Relaxed surfaces of MnCu3 (Pm-3m)

Miller indices refer to the conventional cell with roughly a = 3.7 Å. A slab's termination, or an adsorbate's site, needn't be the most stable one. Unless it was free, the lattice is the bulk crystal's, which may come from another functional.

A (111) slab (24 Cu and 8 Mn atoms), relaxed in RPBE:
32
Lattice="5.2705 0 0 0 9.24 0 0 0 20.7735" pbc="T T F"
Mn 0 3.116 7.092
Mn 2.635 7.736 7.092
Cu 1.311 0.815 7.2
Cu 3.959 0.815 7.2
Cu 2.635 3.139 7.199
Cu 1.324 5.435 7.2
Cu 3.946 5.435 7.2
Cu 0 7.759 7.199
Cu 0 1.622 9.323
Mn 2.635 1.621 9.302
Cu 1.311 3.924 9.319
Cu 3.959 3.924 9.319
Mn 0 6.241 9.302
Cu 2.635 6.242 9.323
Cu 1.324 8.544 9.319
Cu 3.946 8.544 9.319
Mn 0 0.103 11.471
Cu 2.635 0.102 11.451
Cu 1.311 2.421 11.454
Cu 3.959 2.421 11.454
Cu 0 4.722 11.451
Mn 2.635 4.723 11.471
Cu 1.324 7.041 11.454
Cu 3.946 7.041 11.454
Cu 1.324 0.91 13.573
Cu 3.946 0.91 13.573
Cu 2.635 3.206 13.575
Cu 1.311 5.53 13.573
Cu 3.959 5.53 13.573
Cu 0 7.826 13.575
Mn 0 3.228 13.682
Mn 2.635 7.848 13.682

A (111) slab with N added as an adsorbate (24 Cu, 8 Mn and 1 N atoms, net moment 0.9 μB), relaxed in RPBE with the first 16 atoms held:
33
Lattice="5.2705 0 0 0 9.24 0 0 0 20.7735" pbc="T T F"
Mn 0 3.116 5.842
Mn 2.635 7.736 5.842
Cu 2.635 3.139 5.949
Cu 0 7.759 5.949
Cu 1.311 0.815 5.95
Cu 3.959 0.815 5.95
Cu 1.324 5.435 5.95
Cu 3.946 5.435 5.95
Cu 0 1.622 8.073
Mn 2.635 1.621 8.052
Cu 1.311 3.924 8.069
Cu 3.959 3.924 8.069
Mn 0 6.241 8.052
Cu 2.635 6.242 8.073
Cu 1.324 8.544 8.069
Cu 3.946 8.544 8.069
Cu 2.635 0.047 10.174
Cu 1.265 2.387 10.189
Cu 4.005 2.387 10.189
Mn 2.635 4.735 10.233
Cu 0 4.764 10.165
Cu 1.325 7.033 10.203
Cu 3.945 7.033 10.203
Mn 0 0.11 10.265
N 2.635 3.278 11.445
Cu 2.635 1.475 12.285
Cu 0 6.319 12.301
Cu 1.314 8.566 12.378
Cu 3.957 8.566 12.378
Cu 1.185 4.074 12.457
Cu 4.086 4.074 12.457
Mn 2.635 6.333 12.475
Mn 0 1.591 12.6

A (111) slab with C added as an adsorbate (1 C, 24 Cu and 8 Mn atoms, net moment 7.6 μB), relaxed in RPBE with the first 16 atoms held:
33
Lattice="5.2705 0 0 0 9.24 0 0 0 20.7735" pbc="T T F"
Mn 0 3.116 5.842
Mn 2.635 7.736 5.842
Cu 2.635 3.139 5.949
Cu 0 7.759 5.949
Cu 1.311 0.815 5.95
Cu 3.959 0.815 5.95
Cu 1.324 5.435 5.95
Cu 3.946 5.435 5.95
Cu 0 1.622 8.073
Mn 2.635 1.621 8.052
Cu 1.311 3.924 8.069
Cu 3.959 3.924 8.069
Mn 0 6.241 8.052
Cu 2.635 6.242 8.073
Cu 1.324 8.544 8.069
Cu 3.946 8.544 8.069
Cu 2.639 0.074 10.214
Cu 1.357 2.45 10.192
Cu 3.921 2.451 10.191
Mn 2.642 4.746 10.234
Cu 0.005 4.751 10.203
Cu 1.325 7.056 10.201
Cu 3.955 7.056 10.203
Mn 0.004 0.13 10.267
C 0.003 1.673 11.473
Cu 1.312 5.509 12.336
Cu 3.968 5.511 12.337
Cu 0.006 7.746 12.322
Cu 2.638 3.246 12.423
Cu 1.432 0.839 12.518
Cu 3.849 0.839 12.523
Mn 0.001 3.252 12.538
Mn 2.64 7.785 12.494

A (111) slab with C added as an adsorbate (1 C, 24 Cu and 8 Mn atoms, net moment 9.5 μB), relaxed in RPBE with the first 16 atoms held:
33
Lattice="5.2705 0 0 0 9.24 0 0 0 20.7735" pbc="T T F"
Mn 0 3.116 5.842
Mn 2.635 7.736 5.842
Cu 2.635 3.139 5.949
Cu 0 7.759 5.949
Cu 1.311 0.815 5.95
Cu 3.959 0.815 5.95
Cu 1.324 5.435 5.95
Cu 3.946 5.435 5.95
Cu 0 1.622 8.073
Mn 2.635 1.621 8.052
Cu 1.311 3.924 8.069
Cu 3.959 3.924 8.069
Mn 0 6.241 8.052
Cu 2.635 6.242 8.073
Cu 1.324 8.544 8.069
Cu 3.946 8.544 8.069
Mn 0.015 0.118 10.227
Cu 2.705 0.08 10.188
Cu 1.312 2.462 10.212
Cu 3.961 2.464 10.216
Mn 2.626 4.748 10.213
Cu 5.254 4.715 10.212
Cu 1.329 7.025 10.166
Cu 3.968 7.034 10.215
C 1.284 0.819 11.426
Cu 0.083 6.225 12.28
Cu 2.748 1.681 12.386
Cu 1.388 3.98 12.363
Cu 2.68 6.213 12.362
Cu 1.429 8.371 12.386
Cu 5.209 1.732 12.486
Mn 4.055 8.506 12.474
Mn 4.026 3.977 12.575

A (310) slab (54 Cu and 18 Mn atoms), relaxed in r2SCAN with the first 28 atoms held:
72
Lattice="7.4499 0 0 0 11.5344 0 0 0 24.661" pbc="T T F"
Mn 0 1.153 10.6
Mn 3.725 1.153 10.6
Cu 0 6.921 10.6
Cu 3.725 6.921 10.6
Cu 1.862 5.19 11.177
Cu 5.587 5.19 11.177
Cu 1.862 10.958 11.177
Cu 5.587 10.958 11.177
Cu 0 3.46 11.754
Cu 3.725 3.46 11.754
Mn 0 9.228 11.754
Mn 3.725 9.228 11.754
Cu 1.862 1.73 12.33
Cu 5.587 1.73 12.33
Cu 1.862 7.497 12.33
Cu 5.587 7.497 12.33
Cu 0 0 12.907
Cu 3.725 0 12.907
Mn 0 5.767 12.907
Mn 3.725 5.767 12.907
Cu 1.862 4.037 13.484
Cu 5.587 4.037 13.484
Cu 1.862 9.804 13.484
Cu 5.587 9.804 13.484
Mn 0 2.307 14.061
Mn 3.725 2.307 14.061
Cu 0 8.074 14.061
Cu 3.725 8.074 14.061
Mn 0 11.499 7.17
Mn 3.725 11.499 7.17
Cu 1.862 3.945 7.86
Cu 5.587 3.945 7.86
Cu 1.862 9.898 7.945
Cu 5.587 9.898 7.945
Mn 0 8.042 8.19
Mn 3.725 8.042 8.19
Cu 0 2.322 8.333
Cu 3.725 2.322 8.333
Cu 1.862 0.67 8.831
Cu 5.587 0.67 8.831
Cu 1.862 6.353 8.945
Cu 5.587 6.353 8.945
Mn 0 4.662 9.386
Mn 3.725 4.662 9.386
Cu 0 10.369 9.495
Cu 3.725 10.369 9.495
Cu 1.862 8.605 10.025
Cu 5.587 8.605 10.025
Cu 1.862 2.895 10.072
Cu 5.587 2.895 10.072
Cu 1.862 0.596 14.601
Cu 5.587 0.596 14.601
Cu 1.862 6.385 14.64
Cu 5.587 6.385 14.64
Cu 0 4.551 15.242
Cu 3.725 4.551 15.242
Mn 0 10.412 15.165
Mn 3.725 10.412 15.165
Cu 1.862 2.819 15.787
Cu 5.587 2.819 15.787
Cu 1.862 8.651 15.824
Cu 5.587 8.651 15.824
Cu 0 1.142 16.309
Cu 3.725 1.142 16.309
Mn 0 6.909 16.46
Mn 3.725 6.909 16.46
Cu 1.862 5.08 16.691
Cu 5.587 5.08 16.691
Cu 1.862 11.022 16.834
Cu 5.587 11.022 16.834
Cu 0 9.425 17.337
Cu 3.725 9.425 17.337

A (310) slab (54 Cu and 18 Mn atoms), relaxed in r2SCAN with the first 32 atoms held:
72
Lattice="7.4499 0 0 0 11.5344 0 0 0 24.0843" pbc="T T F"
Cu 1.862 1.73 10.024
Cu 5.587 1.73 10.024
Cu 1.862 7.497 10.024
Cu 5.587 7.497 10.024
Cu 0 0 10.6
Cu 3.725 0 10.6
Mn 0 5.767 10.6
Mn 3.725 5.767 10.6
Cu 1.862 4.037 11.177
Cu 5.587 4.037 11.177
Cu 1.862 9.804 11.177
Cu 5.587 9.804 11.177
Mn 0 2.307 11.754
Mn 3.725 2.307 11.754
Cu 0 8.074 11.754
Cu 3.725 8.074 11.754
Cu 1.862 0.577 12.33
Cu 5.587 0.577 12.33
Cu 1.862 6.344 12.33
Cu 5.587 6.344 12.33
Cu 0 4.614 12.907
Cu 3.725 4.614 12.907
Mn 0 10.381 12.907
Mn 3.725 10.381 12.907
Cu 1.862 2.884 13.484
Cu 5.587 2.884 13.484
Cu 1.862 8.651 13.484
Cu 5.587 8.651 13.484
Cu 0 1.153 14.061
Cu 3.725 1.153 14.061
Mn 0 6.921 14.061
Mn 3.725 6.921 14.061
Mn 0 4.602 7.159
Mn 3.725 4.602 7.159
Cu 0 10.2 7.316
Cu 3.725 10.2 7.316
Cu 1.862 8.611 7.801
Cu 5.587 8.611 7.801
Cu 1.862 3.014 7.941
Cu 5.587 3.014 7.941
Mn 0 1.172 8.168
Mn 3.725 1.172 8.168
Cu 0 6.969 8.301
Cu 3.725 6.969 8.301
Cu 1.862 5.31 8.812
Cu 5.587 5.31 8.812
Cu 1.862 10.98 8.833
Cu 5.587 10.98 8.833
Cu 0 3.468 9.492
Cu 3.725 3.468 9.492
Mn 0 9.221 9.496
Mn 3.725 9.221 9.496
Cu 1.862 5.19 14.605
Cu 5.587 5.19 14.605
Cu 1.862 10.984 14.633
Cu 5.587 10.984 14.633
Cu 0 9.163 15.248
Cu 3.725 9.163 15.248
Mn 0 3.419 15.279
Mn 3.725 3.419 15.279
Cu 1.862 1.719 15.699
Cu 5.587 1.719 15.699
Cu 1.862 7.447 15.784
Cu 5.587 7.447 15.784
Cu 0 5.782 16.293
Cu 3.725 5.782 16.293
Mn 0 0.019 16.429
Mn 3.725 0.019 16.429
Cu 1.862 9.712 16.695
Cu 5.587 9.712 16.695
Cu 1.862 4.133 16.791
Cu 5.587 4.133 16.791
